Relaxed structures: SrIBr

Hydrostatic pressure was applied to SrIBr. The atoms and the lattice relaxed at each pressure.

SrIBr (P4/nmm), unstable to distortion according to a learned potential, relaxed in PBE+D3(BJ) (Quantum ESPRESSO):
{"group": "P4/nmm", "origin": 2, "cell": {"a": 5.42, "c": 7.622}, "sites": [["Br", "2a", 0.25, 0.75, 0], ["I", "2b", 0.25, 0.75, 0.5], ["Sr", "2c", 0.25, 0.25, 0.7691]]}

SrIBr (P4/nmm), unstable to distortion according to a learned potential, relaxed in LAK (VASP):
{"group": "P4/nmm", "origin": 2, "cell": {"a": 5.519, "c": 7.755}, "sites": [["Br", "2a", 0.25, 0.75, 0], ["I", "2b", 0.25, 0.75, 0.5], ["Sr", "2c", 0.25, 0.25, 0.77]]}

SrIBr (P4/nmm), unstable to distortion according to a learned potential, relaxed in PBE+D3 (CP2K):
{"group": "P4/nmm", "origin": 2, "cell": {"a": 5.48, "c": 7.699}, "sites": [["Br", "2a", 0.25, 0.75, 0], ["I", "2b", 0.25, 0.75, 0.5], ["Sr", "2c", 0.25, 0.25, 0.7659]]}

SrIBr (P4/nmm), at 0.5 GPa, relaxed in PBE (GPAW):
{"group": "P4/nmm", "origin": 2, "cell": {"a": 5.47, "c": 7.696}, "sites": [["Br", "2a", 0.25, 0.75, 0], ["I", "2b", 0.25, 0.75, 0.5], ["Sr", "2c", 0.25, 0.25, 0.7687]]}

SrIBr (P4/nmm), at 0.5 GPa, relaxed in PBE+D3(BJ) (Quantum ESPRESSO):
{"group": "P4/nmm", "origin": 2, "cell": {"a": 5.389, "c": 7.576}, "sites": [["Br", "2a", 0.25, 0.75, 0], ["I", "2b", 0.25, 0.75, 0.5], ["Sr", "2c", 0.25, 0.25, 0.7693]]}

SrIBr (P4/nmm), at 0.5 GPa, relaxed in LAK (VASP):
{"group": "P4/nmm", "origin": 2, "cell": {"a": 5.487, "c": 7.712}, "sites": [["Br", "2a", 0.25, 0.75, 0], ["I", "2b", 0.25, 0.75, 0.5], ["Sr", "2c", 0.25, 0.25, 0.7701]]}

SrIBr (P4/nmm), at 0.5 GPa, relaxed in PBE+D3 (CP2K):
{"group": "P4/nmm", "origin": 2, "cell": {"a": 5.447, "c": 7.652}, "sites": [["Br", "2a", 0.25, 0.75, 0], ["I", "2b", 0.25, 0.75, 0.5], ["Sr", "2c", 0.25, 0.25, 0.7661]]}

SrIBr (P4/nmm), at 1 GPa, relaxed in PBE (GPAW):
{"group": "P4/nmm", "origin": 2, "cell": {"a": 5.438, "c": 7.649}, "sites": [["Br", "2a", 0.25, 0.75, 0], ["I", "2b", 0.25, 0.75, 0.5], ["Sr", "2c", 0.25, 0.25, 0.7689]]}

SrIBr (P4/nmm), at 1 GPa, relaxed in PBE+D3(BJ) (Quantum ESPRESSO):
{"group": "P4/nmm", "origin": 2, "cell": {"a": 5.36, "c": 7.534}, "sites": [["Br", "2a", 0.25, 0.75, 0], ["I", "2b", 0.25, 0.75, 0.5], ["Sr", "2c", 0.25, 0.25, 0.7695]]}

SrIBr (P4/nmm), at 1 GPa, relaxed in LAK (VASP):
{"group": "P4/nmm", "origin": 2, "cell": {"a": 5.458, "c": 7.671}, "sites": [["Br", "2a", 0.25, 0.75, 0], ["I", "2b", 0.25, 0.75, 0.5], ["Sr", "2c", 0.25, 0.25, 0.7703]]}

SrIBr (P4/nmm), at 1 GPa, relaxed in PBE+D3 (CP2K):
{"group": "P4/nmm", "origin": 2, "cell": {"a": 5.417, "c": 7.609}, "sites": [["Br", "2a", 0.25, 0.75, 0], ["I", "2b", 0.25, 0.75, 0.5], ["Sr", "2c", 0.25, 0.25, 0.7664]]}

SrIBr (P4/nmm), at 1.5 GPa, relaxed in PBE (GPAW):
{"group": "P4/nmm", "origin": 2, "cell": {"a": 5.408, "c": 7.605}, "sites": [["Br", "2a", 0.25, 0.75, 0], ["I", "2b", 0.25, 0.75, 0.5], ["Sr", "2c", 0.25, 0.25, 0.7691]]}

SrIBr (P4/nmm), at 1.5 GPa, relaxed in PBE+D3(BJ) (Quantum ESPRESSO):
{"group": "P4/nmm", "origin": 2, "cell": {"a": 5.333, "c": 7.495}, "sites": [["Br", "2a", 0.25, 0.75, 0], ["I", "2b", 0.25, 0.75, 0.5], ["Sr", "2c", 0.25, 0.25, 0.7697]]}

SrIBr (P4/nmm), at 1.5 GPa, relaxed in LAK (VASP):
{"group": "P4/nmm", "origin": 2, "cell": {"a": 5.432, "c": 7.633}, "sites": [["Br", "2a", 0.25, 0.75, 0], ["I", "2b", 0.25, 0.75, 0.5], ["Sr", "2c", 0.25, 0.25, 0.7704]]}

SrIBr (P4/nmm), at 1.5 GPa, relaxed in PBE+D3 (CP2K):
{"group": "P4/nmm", "origin": 2, "cell": {"a": 5.389, "c": 7.569}, "sites": [["Br", "2a", 0.25, 0.75, 0], ["I", "2b", 0.25, 0.75, 0.5], ["Sr", "2c", 0.25, 0.25, 0.7665]]}
